Relaxed surfaces of AlCo2Ge2 (P-3m1)

Miller indices refer to the conventional cell with roughly a = 4.0 Å, c = 4.8 Å. A slab's termination, or an adsorbate's site, needn't be the most stable one. Unless it was free, the lattice is the bulk crystal's, which may come from another functional.

A (0001) slab (2 Al, 4 Co and 4 Ge atoms), relaxed in r2SCAN:
10
Lattice="4.0232 0 0 -2.0116 3.4842 0 0 0 21.9829" pbc="T T F"
Ge 0 2.323 7.049
Co 2.012 1.161 7.867
Al 0 0 8.515
Co 0 2.323 9.415
Ge 2.012 1.161 10.211
Ge 0 2.323 11.772
Co 2.012 1.161 12.567
Al 0 0 13.468
Co 0 2.323 14.115
Ge 2.012 1.161 14.934

A (0001) slab with C added as an adsorbate (6 Al, 1 C, 12 Co and 12 Ge atoms), relaxed in r2SCAN with the first 15 atoms held:
31
Lattice="0 6.9684 0 -6.0348 3.4842 0 0 0 21.9829" pbc="T T F"
Ge -4.023 2.323 5.799
Ge 0 2.323 5.799
Ge -2.012 5.807 5.799
Co -2.012 1.161 6.617
Co -4.023 4.646 6.617
Co 0 4.646 6.617
Al 0 0 7.265
Al -2.012 3.484 7.265
Al -4.023 6.968 7.265
Co -4.023 2.323 8.165
Co 0 2.323 8.165
Co -2.012 5.807 8.165
Ge -2.012 1.161 8.961
Ge -4.023 4.646 8.961
Ge 0 4.646 8.961
Ge -6.026 5.809 10.482
Ge -2.032 5.793 10.512
Ge -4.01 9.28 10.502
Co -6.033 8.105 11.306
Co -2.028 8.117 11.313
Co -3.983 4.678 11.481
Al -0.07 6.913 12.055
Al -1.957 3.471 12.155
Al -3.979 6.994 12.253
Co -4.041 2.449 12.824
Co -5.973 5.743 12.785
Co -1.938 5.81 12.862
C -4.774 4.322 13.221
Ge -2.001 1.185 13.694
Ge -5.951 8.077 13.677
Ge -3.247 4.509 14.356

A (0001) slab (6 Al, 12 Co and 12 Ge atoms), relaxed in r2SCAN with the first 15 atoms held:
30
Lattice="0 6.9684 0 -6.0348 3.4842 0 0 0 21.9829" pbc="T T F"
Ge -4.023 2.323 5.799
Ge 0 2.323 5.799
Ge -2.012 5.807 5.799
Co -2.012 1.161 6.617
Co -4.023 4.646 6.617
Co 0 4.646 6.617
Al 0 0 7.265
Al -2.012 3.484 7.265
Al -4.023 6.968 7.265
Co -4.023 2.323 8.165
Co 0 2.323 8.165
Co -2.012 5.807 8.165
Ge -2.012 1.161 8.961
Ge -4.023 4.646 8.961
Ge 0 4.646 8.961
Ge -0.03 2.332 10.519
Ge -2.04 5.816 10.52
Ge -4.053 9.301 10.519
Co -4.057 4.657 11.314
Co -0.036 4.657 11.314
Co -2.046 8.142 11.314
Al -2.045 3.495 12.217
Al -4.054 6.977 12.212
Al -0.029 6.979 12.214
Co -0.034 2.335 12.858
Co -2.042 5.818 12.86
Co -4.055 9.299 12.859
Ge -4.06 4.654 13.678
Ge -0.032 4.656 13.677
Ge -2.042 8.139 13.677

A (0001) slab with CH3 added as an adsorbate (6 Al, 1 C, 12 Co, 12 Ge and 3 H atoms), relaxed in r2SCAN with the first 15 atoms held:
34
Lattice="0 6.9684 0 -6.0348 3.4842 0 0 0 21.9829" pbc="T T F"
Ge -4.023 2.323 5.799
Ge 0 2.323 5.799
Ge -2.012 5.807 5.799
Co -2.012 1.161 6.617
Co -4.023 4.646 6.617
Co 0 4.646 6.617
Al 0 0 7.265
Al -2.012 3.484 7.265
Al -4.023 6.968 7.265
Co -4.023 2.323 8.165
Co 0 2.323 8.165
Co -2.012 5.807 8.165
Ge -2.012 1.161 8.961
Ge -4.023 4.646 8.961
Ge 0 4.646 8.961
Ge -4.023 2.324 10.515
Ge -6.034 5.807 10.515
Ge -2.012 5.807 10.515
Co -2.012 1.161 11.303
Co 0 4.646 11.303
Co -4.023 4.646 11.363
Al -6.025 3.49 12.254
Al -2.022 3.49 12.254
Al -4.023 6.957 12.254
Co -0.02 2.334 12.82
Co -1.992 5.818 12.82
Co -4.023 9.269 12.82
Ge -2.012 1.161 13.687
Ge 0 4.646 13.687
Ge -4.023 4.646 13.782
C -4.023 4.646 15.747
H -4.909 4.117 16.095
H -3.122 4.143 16.095
H -4.038 5.677 16.095

A (0001) slab with CH3 added as an adsorbate (6 Al, 1 C, 12 Co, 12 Ge and 3 H atoms), relaxed in r2SCAN with the first 15 atoms held:
34
Lattice="0 6.9684 0 -6.0348 3.4842 0 0 0 21.9829" pbc="T T F"
Ge -4.023 2.323 5.799
Ge 0 2.323 5.799
Ge -2.012 5.807 5.799
Co -2.012 1.161 6.617
Co -4.023 4.646 6.617
Co 0 4.646 6.617
Al 0 0 7.265
Al -2.012 3.484 7.265
Al -4.023 6.968 7.265
Co -4.023 2.323 8.165
Co 0 2.323 8.165
Co -2.012 5.807 8.165
Ge -2.012 1.161 8.961
Ge -4.023 4.646 8.961
Ge 0 4.646 8.961
Ge -0.002 2.322 10.515
Ge -2.013 5.806 10.515
Ge -4.025 9.29 10.516
Co -4.026 4.644 11.302
Co -2.014 8.128 11.302
Co -0.002 4.644 11.361
Al -2.004 3.489 12.255
Al -4.036 6.973 12.258
Al -0.002 6.956 12.258
Co -4.007 2.332 12.818
Co -0.002 2.3 12.818
Co -2.032 5.816 12.818
Ge -4.026 4.643 13.686
Ge -2.015 8.129 13.686
Ge -0.004 4.643 13.785
C -6.033 8.131 15.758
H -0.89 5.163 16.106
H -6.032 7.101 16.106
H -5.139 8.647 16.102
